Relaxed structures: Cmcm TiSi2(010) on Fd-3m LaNi2(100)

2 cells of TiSi2(010) on 1 of LaNi2(100), with [101] along [011]; the film is strained by +3.3% and +2.1% in the plane and −1.2% along its normal. The learned potential PET-MAD placed the film on the substrate, for up to three pairs of terminations. DFT then relaxed up to 6 Å on each side of the interface, with the rest of the substrate held and the rest of the film rigid, and the same atoms of each slab alone.

The strained slab of Cmcm TiSi2(010) alone (16 Si and 8 Ti atoms), relaxed in r2SCAN+rVV10:
24
Lattice="5.1454 0 0 0 5.1454 0 0 0 25.6" pbc="T T F"
Si 1.284 0.161 7.183
Si 3.872 0.162 7.236
Si 1.285 2.749 7.236
Si 3.873 2.75 7.182
Ti 2.578 1.456 9.266
Ti 0.005 4.028 9.282
Si 0.005 1.456 9.68
Si 2.578 4.028 9.681
Si 1.292 0.17 11.33
Si 3.864 2.741 11.33
Ti 3.864 0.17 11.935
Ti 1.292 2.742 11.935
Si 0.005 1.458 13.915
Si 2.579 1.455 13.902
Si 0.006 4.028 13.902
Si 2.578 4.03 13.915
Ti 1.288 0.167 15.863
Ti 3.861 2.74 15.863
Si 3.863 0.165 16.461
Si 1.29 2.738 16.461
Si 2.573 1.452 18.173
Si 0 4.024 18.173
Ti 0.002 1.451 18.327
Ti 2.575 4.023 18.327

The interface (7 La, 14 Ni, 16 Si and 8 Ti atoms), relaxed in r2SCAN+rVV10:
45
Lattice="5.1454 0 0 0 5.1454 0 0 0 38.4" pbc="T T F"
La 2.571 5.134 6.775
Ni 0 1.243 7.864
Ni 0 3.894 7.87
La 2.573 2.563 8.637
Ni 1.337 5.142 9.528
Ni 3.805 5.142 9.53
La 0.002 2.573 10.471
Ni 2.574 1.291 11.357
Ni 2.574 3.853 11.356
La 0 0 12.259
Ni 1.286 2.573 13.168
Ni 3.859 2.573 13.168
La 2.567 5.144 14.124
Ni 0 1.276 14.957
Ni 0 3.864 14.957
La 2.573 2.57 15.895
Ni 1.28 5.14 16.781
Ni 3.932 5.141 16.813
La 5.139 2.569 17.725
Ni 2.584 1.245 18.528
Ni 2.587 3.888 18.531
Si 4.183 5.142 19.527
Si 1.574 2.565 20.157
Ti 1.418 5.137 20.589
Ti 4.08 2.565 20.657
Si 2.769 3.854 22.545
Si 0.197 1.269 22.56
Si 2.768 1.275 22.553
Si 0.195 3.861 22.569
Ti 1.489 2.564 24.558
Ti 4.054 5.138 24.581
Si 4.057 2.564 25.128
Si 1.484 5.137 25.128
Si 0.198 1.279 26.689
Si 2.771 3.852 26.689
Ti 2.771 1.278 27.237
Ti 0.198 3.851 27.237
Si 1.489 2.569 29.231
Si 4.062 2.571 29.247
Si 1.489 5.143 29.247
Si 4.062 5.141 29.231
Ti 0.196 1.276 31.197
Ti 2.769 3.849 31.197
Si 2.77 1.275 31.716
Si 0.197 3.847 31.716

The strained slab of Cmcm TiSi2(010) alone (16 Si and 8 Ti atoms), relaxed in r2SCAN+rVV10:
24
Lattice="5.1454 0 0 0 5.1454 0 0 0 25.6" pbc="T T F"
Si 1.467 2.56 7.072
Si 4.04 5.133 7.072
Ti 4.04 2.56 7.497
Ti 1.467 5.133 7.497
Si 0.181 1.275 9.456
Si 2.753 1.275 9.451
Si 0.18 3.847 9.451
Si 2.753 3.847 9.456
Ti 1.467 2.561 11.439
Ti 4.04 5.134 11.439
Si 4.04 2.561 12.021
Si 1.467 5.134 12.021
Si 0.181 1.275 13.581
Si 2.754 3.848 13.581
Ti 2.754 1.275 14.129
Ti 0.181 3.847 14.129
Si 1.472 2.565 16.123
Si 4.045 2.567 16.14
Si 1.472 5.14 16.14
Si 4.045 5.138 16.123
Ti 0.179 1.273 18.089
Ti 2.751 3.846 18.089
Si 2.752 1.271 18.608
Si 0.18 3.844 18.608

The interface (7 La, 14 Ni, 16 Si and 8 Ti atoms), relaxed in r2SCAN+rVV10:
45
Lattice="5.1454 0 0 0 5.1454 0 0 0 40.32" pbc="T T F"
La 2.554 2.595 7.329
Ni 2.533 0.008 7.8
La 5.144 0.013 9.633
Ni 2.575 1.357 9.716
Ni 2.577 3.792 9.718
Ni 1.204 2.573 11.304
Ni 3.943 2.573 11.303
La 2.569 5.143 12.088
Ni 5.144 1.255 13.018
Ni 0 3.892 13.021
La 2.573 2.573 13.913
Ni 1.275 0.004 14.848
Ni 3.868 0.004 14.847
La 5.145 2.598 15.721
Ni 2.574 1.207 16.621
Ni 2.57 3.845 16.607
La 0 0.03 17.612
Ni 1.307 2.48 18.312
Ni 3.836 2.484 18.312
La 2.573 4.823 19.531
Ni 5.145 2.269 20.45
Si 1.282 0.978 21.916
Si 3.863 0.983 21.921
Si 1.283 3.541 21.928
Si 3.857 3.546 21.924
Ti 5.144 4.836 23.942
Ti 2.571 2.261 23.951
Si 5.143 2.262 24.452
Si 2.571 4.835 24.462
Si 1.282 0.976 26.054
Si 3.858 3.548 26.053
Ti 3.856 0.976 26.633
Ti 1.283 3.548 26.633
Si 2.571 2.261 28.6
Si 5.143 2.264 28.613
Si 2.57 4.837 28.613
Si 5.143 4.834 28.6
Ti 1.28 0.973 30.561
Ti 3.853 3.546 30.561
Si 3.854 0.971 31.159
Si 1.282 3.544 31.159
Si 2.565 2.258 32.871
Si 5.137 4.83 32.871
Ti 5.139 2.257 33.025
Ti 2.567 4.829 33.025
